Relaxed crystal structures

LaCu2Ge2 (I4/mmm), relaxed in r2SCAN:
{"group": "I4/mmm", "cell": {"a": 4.224, "c": 10.135}, "sites": [["La", "2a", 0, 0, 0], ["Cu", "4d", 0, 0.5, 0.25], ["Ge", "4e", 0, 0, 0.3743]]}

LaAl2Ge2 (P-3m1), relaxed in r2SCAN:
{"group": "P-3m1", "cell": {"a": 4.283, "c": 7.077}, "sites": [["La", "1a", 0, 0, 0], ["Al", "2d", "1/3", "2/3", 0.6355], ["Ge", "2d", "1/3", "2/3", 0.2728]]}

CoGe2 (Fm-3m), relaxed in r2SCAN:
{"group": "Fm-3m", "cell": {"a": 5.601}, "sites": [["Co", "4a", 0, 0, 0], ["Ge", "8c", 0.25, 0.25, 0.25]]}

LaZnGe (P-6m2), relaxed in r2SCAN:
{"group": "P-6m2", "cell": {"a": 4.268, "c": 4.416}, "sites": [["La", "1a", 0, 0, 0], ["Zn", "1d", "1/3", "2/3", 0.5], ["Ge", "1f", "2/3", "1/3", 0.5]]}

CoGe (P6/mmm), relaxed in r2SCAN:
{"group": "P6/mmm", "cell": {"a": 4.929, "c": 3.839}, "sites": [["Co", "3f", 0.5, 0, 0], ["Ge", "1a", 0, 0, 0], ["Ge", "2d", "1/3", "2/3", 0.5]]}

CoGe (P-62m), relaxed in r2SCAN:
{"group": "P-62m", "cell": {"a": 4.948, "c": 3.82}, "sites": [["Co", "3f", 0.4689, 0, 0], ["Ge", "1a", 0, 0, 0], ["Ge", "2d", "1/3", "2/3", 0.5]]}

Co3SnGe2 (P6/mmm), relaxed in r2SCAN:
{"group": "P6/mmm", "cell": {"a": 5.121, "c": 3.779}, "sites": [["Co", "3f", 0.5, 0, 0], ["Sn", "1a", 0, 0, 0], ["Ge", "2d", "1/3", "2/3", 0.5]]}

Co3Ge2Si (P-62m), relaxed in r2SCAN:
{"group": "P-62m", "cell": {"a": 4.876, "c": 3.833}, "sites": [["Co", "3f", 0.4617, 0, 0], ["Si", "1a", 0, 0, 0], ["Ge", "2d", "1/3", "2/3", 0.5]]}

CoGe (P-62m), relaxed in PBE:
{"group": "P-62m", "cell": {"a": 5.006, "c": 3.859}, "sites": [["Co", "3f", 0.4669, 0, 0], ["Ge", "1a", 0, 0, 0], ["Ge", "2d", "1/3", "2/3", 0.5]]}
